Relaxed structures from a DFT study of N at the Σ3 (111)[1-10] symmetric tilt grain boundary in fcc Cu

They can include metastable forms and reference structures, such as a clean host or a free molecule. Learned potentials proposed many of the starting structures, and made any amorphous part.

A slab (Cu144N), relaxed in r2SCAN with the first 12 atoms held:
145
Lattice="7.5851 -4.3793 0 7.5851 4.3793 0 0 0 35.64" pbc="T T F"
Cu 5.057 -2.19 18.85
Cu 7.586 -2.19 18.85
Cu 10.114 -2.19 18.85
Cu 1.265 0 18.85
Cu 3.793 0 18.85
Cu 6.322 0 18.85
Cu 8.85 0 18.85
Cu 11.378 0 18.85
Cu 13.907 0 18.85
Cu 5.057 2.189 18.85
Cu 7.586 2.189 18.85
Cu 10.114 2.189 18.85
N 8.85 -2.913 5.435
Cu 7.508 -2.138 6.387
Cu 10.19 -2.136 6.386
Cu 1.262 -0.083 6.386
Cu 5.03 -2.173 6.501
Cu 3.81 -0.003 6.496
Cu 6.3 0.025 6.501
Cu 8.849 0.029 6.497
Cu 11.398 0.025 6.501
Cu 13.887 -0.004 6.497
Cu 5.082 2.207 6.5
Cu 7.58 2.17 6.501
Cu 10.117 2.17 6.5
Cu 7.593 -3.638 8.505
Cu 6.325 -1.456 8.513
Cu 8.849 -1.463 8.505
Cu 11.372 -1.455 8.511
Cu 3.783 -1.447 8.538
Cu 2.518 0.742 8.504
Cu 5.047 0.742 8.538
Cu 7.585 0.727 8.539
Cu 10.113 0.728 8.539
Cu 12.65 0.742 8.539
Cu 6.328 2.931 8.539
Cu 8.848 2.932 8.511
Cu 6.328 -2.915 10.579
Cu 8.851 -2.915 10.584
Cu 2.526 -0.721 10.579
Cu 5.063 -0.728 10.586
Cu 7.59 -0.73 10.579
Cu 10.112 -0.73 10.58
Cu 12.639 -0.728 10.587
Cu 3.788 1.465 10.579
Cu 6.323 1.464 10.584
Cu 8.851 1.47 10.587
Cu 11.379 1.464 10.585
Cu 7.59 3.659 10.58
Cu 5.059 -2.187 12.647
Cu 3.791 0.005 12.646
Cu 6.323 0.003 12.647
Cu 8.848 0.005 12.646
Cu 11.373 0.004 12.647
Cu 13.905 0.005 12.646
Cu 5.052 2.191 12.647
Cu 7.582 2.198 12.647
Cu 10.113 2.199 12.647
Cu 7.585 -2.185 12.652
Cu 10.111 -2.185 12.651
Cu 1.263 0.006 12.651
Cu 7.583 -3.646 14.717
Cu 3.793 -1.456 14.713
Cu 6.319 -1.456 14.716
Cu 8.848 -1.455 14.717
Cu 11.377 -1.456 14.715
Cu 2.528 0.733 14.716
Cu 5.056 0.732 14.713
Cu 7.585 0.735 14.713
Cu 10.11 0.735 14.713
Cu 12.64 0.732 14.713
Cu 6.317 2.924 14.713
Cu 8.848 2.922 14.715
Cu 6.318 -2.917 16.779
Cu 8.847 -2.917 16.78
Cu 2.527 -0.728 16.779
Cu 5.055 -0.727 16.781
Cu 7.583 -0.727 16.779
Cu 10.113 -0.726 16.779
Cu 12.641 -0.727 16.782
Cu 3.792 1.462 16.779
Cu 6.319 1.462 16.777
Cu 8.847 1.461 16.782
Cu 11.376 1.462 16.777
Cu 7.583 3.651 16.779
Cu 6.321 -2.92 20.92
Cu 8.85 -2.92 20.918
Cu 2.529 -0.731 20.92
Cu 5.057 -0.73 20.92
Cu 7.586 -0.73 20.92
Cu 10.115 -0.73 20.921
Cu 12.643 -0.73 20.92
Cu 3.793 1.46 20.921
Cu 6.322 1.459 20.922
Cu 8.85 1.459 20.921
Cu 11.378 1.459 20.922
Cu 7.586 3.648 20.92
Cu 7.586 -3.65 22.985
Cu 3.794 -1.46 22.986
Cu 6.322 -1.46 22.986
Cu 8.85 -1.461 22.985
Cu 11.379 -1.46 22.986
Cu 2.529 0.729 22.985
Cu 5.058 0.729 22.986
Cu 7.586 0.729 22.986
Cu 10.115 0.729 22.986
Cu 12.643 0.729 22.986
Cu 6.322 2.919 22.986
Cu 8.85 2.918 22.986
Cu 5.056 -2.19 25.052
Cu 7.584 -2.189 25.052
Cu 10.113 -2.189 25.051
Cu 1.264 0 25.051
Cu 3.792 0 25.051
Cu 6.321 0.001 25.052
Cu 8.849 0 25.051
Cu 11.377 0 25.051
Cu 13.906 0 25.051
Cu 5.057 2.19 25.051
Cu 7.584 2.19 25.051
Cu 10.114 2.19 25.051
Cu 6.318 -2.918 27.111
Cu 8.846 -2.918 27.111
Cu 2.526 -0.728 27.111
Cu 5.054 -0.728 27.11
Cu 7.582 -0.728 27.111
Cu 10.111 -0.728 27.111
Cu 12.639 -0.728 27.11
Cu 3.79 1.461 27.111
Cu 6.318 1.462 27.111
Cu 8.846 1.462 27.11
Cu 11.375 1.461 27.111
Cu 7.582 3.651 27.111
Cu 7.584 -3.649 29.153
Cu 3.792 -1.459 29.153
Cu 6.32 -1.459 29.153
Cu 8.849 -1.459 29.153
Cu 11.377 -1.459 29.152
Cu 2.528 0.731 29.153
Cu 5.056 0.73 29.153
Cu 7.584 0.73 29.153
Cu 10.113 0.731 29.152
Cu 12.641 0.731 29.153
Cu 6.32 2.92 29.152
Cu 8.848 2.92 29.152

A slab (Cu144N), relaxed in r2SCAN with the first 12 atoms held:
145
Lattice="7.5851 -4.3793 0 7.5851 4.3793 0 0 0 35.64" pbc="T T F"
Cu 5.057 -2.19 18.85
Cu 7.586 -2.19 18.85
Cu 10.114 -2.19 18.85
Cu 1.265 0 18.85
Cu 3.793 0 18.85
Cu 6.322 0 18.85
Cu 8.85 0 18.85
Cu 11.378 0 18.85
Cu 13.907 0 18.85
Cu 5.057 2.189 18.85
Cu 7.586 2.189 18.85
Cu 10.114 2.189 18.85
Cu 5.056 -2.185 6.481
Cu 7.584 -2.185 6.48
Cu 10.113 -2.185 6.481
Cu 1.263 0.005 6.481
Cu 3.792 0.005 6.481
Cu 6.32 0.005 6.481
Cu 8.848 0.005 6.481
Cu 11.377 0.005 6.482
Cu 13.905 0.005 6.482
Cu 5.056 2.195 6.481
Cu 7.584 2.194 6.482
Cu 10.113 2.195 6.481
Cu 7.583 -3.644 8.523
Cu 3.79 -1.454 8.523
Cu 6.319 -1.455 8.523
Cu 8.847 -1.455 8.523
Cu 11.376 -1.454 8.523
Cu 2.526 0.735 8.523
Cu 5.055 0.735 8.523
Cu 7.583 0.735 8.523
Cu 10.111 0.735 8.523
Cu 12.64 0.736 8.523
Cu 6.319 2.925 8.523
Cu 8.847 2.925 8.523
Cu 6.322 -2.917 10.582
Cu 8.851 -2.916 10.582
Cu 2.529 -0.727 10.582
Cu 5.058 -0.727 10.582
Cu 7.587 -0.727 10.582
Cu 10.115 -0.727 10.582
Cu 12.643 -0.727 10.582
Cu 3.794 1.463 10.582
Cu 6.322 1.463 10.582
Cu 8.85 1.463 10.582
Cu 11.379 1.463 10.582
Cu 7.586 3.653 10.582
Cu 5.058 -2.187 12.648
Cu 7.586 -2.187 12.649
Cu 10.114 -2.187 12.648
Cu 1.265 0.003 12.648
Cu 3.793 0.003 12.647
Cu 6.322 0.002 12.648
Cu 8.85 0.003 12.648
Cu 11.378 0.003 12.648
Cu 13.907 0.003 12.648
Cu 5.057 2.192 12.647
Cu 7.586 2.192 12.648
Cu 10.114 2.193 12.647
Cu 7.584 -3.647 14.715
Cu 3.791 -1.457 14.714
Cu 6.32 -1.457 14.715
Cu 8.849 -1.457 14.715
Cu 11.377 -1.456 14.714
Cu 2.527 0.733 14.715
Cu 5.056 0.733 14.714
Cu 7.585 0.733 14.714
Cu 10.112 0.733 14.714
Cu 12.641 0.732 14.714
Cu 6.32 2.922 14.714
Cu 8.848 2.922 14.714
Cu 6.319 -2.917 16.779
Cu 8.848 -2.917 16.778
Cu 2.527 -0.728 16.779
Cu 5.055 -0.727 16.779
Cu 7.583 -0.728 16.779
Cu 10.112 -0.728 16.78
Cu 12.641 -0.728 16.78
Cu 3.791 1.462 16.779
Cu 6.319 1.462 16.779
Cu 8.848 1.461 16.78
Cu 11.376 1.462 16.779
Cu 7.584 3.651 16.78
Cu 6.323 -2.919 20.918
Cu 8.851 -2.919 20.921
Cu 2.529 -0.729 20.918
Cu 5.059 -0.73 20.921
Cu 7.587 -0.73 20.918
Cu 10.115 -0.73 20.919
Cu 12.643 -0.73 20.924
Cu 3.794 1.461 20.918
Cu 6.323 1.461 20.921
Cu 8.851 1.461 20.924
Cu 11.379 1.46 20.921
Cu 7.587 3.65 20.919
Cu 7.586 -3.647 22.986
Cu 3.792 -1.456 22.984
Cu 6.324 -1.459 22.987
Cu 8.85 -1.458 22.987
Cu 11.375 -1.46 22.988
Cu 2.529 0.732 22.987
Cu 5.056 0.733 22.984
Cu 7.586 0.73 22.984
Cu 10.115 0.731 22.984
Cu 12.644 0.733 22.984
Cu 6.323 2.922 22.984
Cu 8.85 2.925 22.988
Cu 5.059 -2.189 25.048
Cu 3.795 0.002 25.05
Cu 6.325 0.003 25.048
Cu 8.851 0.002 25.049
Cu 11.378 0.001 25.047
Cu 13.908 0.003 25.049
Cu 5.058 2.191 25.048
Cu 7.587 2.195 25.047
Cu 10.116 2.193 25.048
Cu 7.59 -2.189 25.061
Cu 10.112 -2.189 25.06
Cu 1.266 0.006 25.06
Cu 6.326 -2.926 27.117
Cu 8.85 -2.916 27.138
Cu 2.536 -0.717 27.117
Cu 5.068 -0.732 27.099
Cu 7.597 -0.725 27.117
Cu 10.103 -0.725 27.116
Cu 12.632 -0.732 27.1
Cu 3.788 1.453 27.117
Cu 6.321 1.464 27.091
Cu 8.85 1.476 27.1
Cu 11.378 1.464 27.091
Cu 7.579 3.662 27.116
Cu 3.825 -1.474 29.13
Cu 6.314 -1.451 29.144
Cu 11.388 -1.45 29.143
Cu 5.09 0.717 29.13
Cu 12.612 0.716 29.131
Cu 7.586 0.77 29.131
Cu 10.116 0.77 29.13
Cu 6.292 2.905 29.13
Cu 8.851 2.913 29.143
Cu 7.493 -3.7 29.262
Cu 8.852 -1.347 29.262
Cu 2.622 0.681 29.265
N 8.848 -2.914 30.179

A slab (Cu144N), relaxed in r2SCAN with the first 12 atoms held:
145
Lattice="7.5851 -4.3793 0 7.5851 4.3793 0 0 0 35.64" pbc="T T F"
Cu 5.057 -2.19 18.85
Cu 7.586 -2.19 18.85
Cu 10.114 -2.19 18.85
Cu 1.265 0 18.85
Cu 3.793 0 18.85
Cu 6.322 0 18.85
Cu 8.85 0 18.85
Cu 11.378 0 18.85
Cu 13.907 0 18.85
Cu 5.057 2.189 18.85
Cu 7.586 2.189 18.85
Cu 10.114 2.189 18.85
Cu 10.111 -2.178 6.449
Cu 8.838 -0.073 6.449
Cu 11.382 -0.071 6.45
Cu 6.372 0.011 6.449
Cu 1.063 0.101 6.351
Cu 3.987 0.102 6.353
Cu 10.109 1.948 6.352
Cu 5.102 2.213 6.448
Cu 7.562 2.164 6.448
Cu 5.074 -2.214 6.451
Cu 7.535 -2.167 6.451
Cu 13.848 0.011 6.451
N 2.525 -0.743 7.135
Cu 7.55 -3.644 8.521
Cu 3.806 -1.482 8.529
Cu 6.308 -1.456 8.516
Cu 8.838 -1.49 8.517
Cu 11.385 -1.49 8.516
Cu 2.527 0.737 8.526
Cu 5.086 0.735 8.52
Cu 7.602 0.717 8.516
Cu 10.111 0.68 8.52
Cu 12.62 0.718 8.516
Cu 6.329 2.923 8.516
Cu 8.83 2.894 8.527
Cu 6.317 -2.929 10.574
Cu 8.848 -2.933 10.58
Cu 2.526 -0.741 10.605
Cu 5.054 -0.741 10.58
Cu 7.584 -0.741 10.576
Cu 10.112 -0.745 10.572
Cu 12.64 -0.742 10.576
Cu 3.79 1.446 10.58
Cu 8.849 1.45 10.581
Cu 11.375 1.449 10.58
Cu 6.322 1.451 10.571
Cu 7.585 3.639 10.58
Cu 5.054 -2.197 12.647
Cu 7.58 -2.196 12.641
Cu 10.11 -2.196 12.647
Cu 6.318 -0.006 12.64
Cu 8.846 -0.009 12.641
Cu 11.373 -0.009 12.641
Cu 13.901 -0.007 12.64
Cu 5.055 2.183 12.64
Cu 7.58 2.181 12.647
Cu 1.26 -0.007 12.656
Cu 3.79 -0.006 12.655
Cu 10.11 2.18 12.656
Cu 7.58 -3.653 14.711
Cu 3.792 -1.466 14.718
Cu 6.32 -1.462 14.711
Cu 8.845 -1.465 14.712
Cu 11.378 -1.466 14.711
Cu 2.526 0.726 14.717
Cu 5.057 0.726 14.712
Cu 7.585 0.723 14.711
Cu 10.112 0.722 14.712
Cu 12.638 0.723 14.711
Cu 6.318 2.916 14.711
Cu 8.845 2.913 14.717
Cu 6.317 -2.92 16.776
Cu 8.846 -2.922 16.779
Cu 2.526 -0.732 16.778
Cu 5.056 -0.731 16.78
Cu 7.583 -0.732 16.781
Cu 10.111 -0.734 16.776
Cu 12.64 -0.732 16.781
Cu 3.792 1.458 16.779
Cu 6.32 1.459 16.775
Cu 8.848 1.456 16.779
Cu 11.375 1.456 16.779
Cu 7.582 3.649 16.78
Cu 6.323 -2.922 20.922
Cu 8.851 -2.922 20.921
Cu 2.531 -0.733 20.92
Cu 5.059 -0.733 20.92
Cu 7.587 -0.733 20.92
Cu 10.116 -0.733 20.922
Cu 12.644 -0.733 20.92
Cu 3.795 1.457 20.921
Cu 6.324 1.457 20.922
Cu 8.851 1.457 20.921
Cu 11.38 1.457 20.921
Cu 7.587 3.647 20.92
Cu 7.589 -3.654 22.986
Cu 3.796 -1.465 22.986
Cu 6.325 -1.464 22.987
Cu 8.853 -1.465 22.987
Cu 11.382 -1.465 22.987
Cu 2.533 0.725 22.986
Cu 5.061 0.725 22.986
Cu 7.589 0.725 22.987
Cu 10.117 0.725 22.986
Cu 12.646 0.724 22.987
Cu 6.325 2.914 22.987
Cu 8.853 2.915 22.986
Cu 5.061 -2.195 25.052
Cu 7.589 -2.195 25.053
Cu 10.118 -2.195 25.052
Cu 1.269 -0.005 25.052
Cu 3.797 -0.005 25.052
Cu 6.325 -0.004 25.053
Cu 8.854 -0.005 25.053
Cu 11.381 -0.005 25.053
Cu 13.911 -0.005 25.052
Cu 5.061 2.184 25.052
Cu 7.589 2.184 25.052
Cu 10.118 2.185 25.052
Cu 6.324 -2.924 27.112
Cu 8.852 -2.924 27.112
Cu 2.531 -0.735 27.112
Cu 5.059 -0.734 27.111
Cu 7.588 -0.734 27.112
Cu 10.116 -0.735 27.112
Cu 12.645 -0.734 27.111
Cu 3.795 1.455 27.112
Cu 6.324 1.456 27.112
Cu 8.852 1.455 27.112
Cu 11.38 1.455 27.112
Cu 7.588 3.645 27.112
Cu 7.59 -3.655 29.154
Cu 3.797 -1.465 29.154
Cu 6.326 -1.465 29.154
Cu 8.854 -1.465 29.154
Cu 11.383 -1.465 29.153
Cu 2.533 0.724 29.154
Cu 5.062 0.725 29.153
Cu 7.59 0.724 29.153
Cu 10.119 0.724 29.154
Cu 12.647 0.724 29.154
Cu 6.326 2.914 29.154
Cu 8.854 2.914 29.154
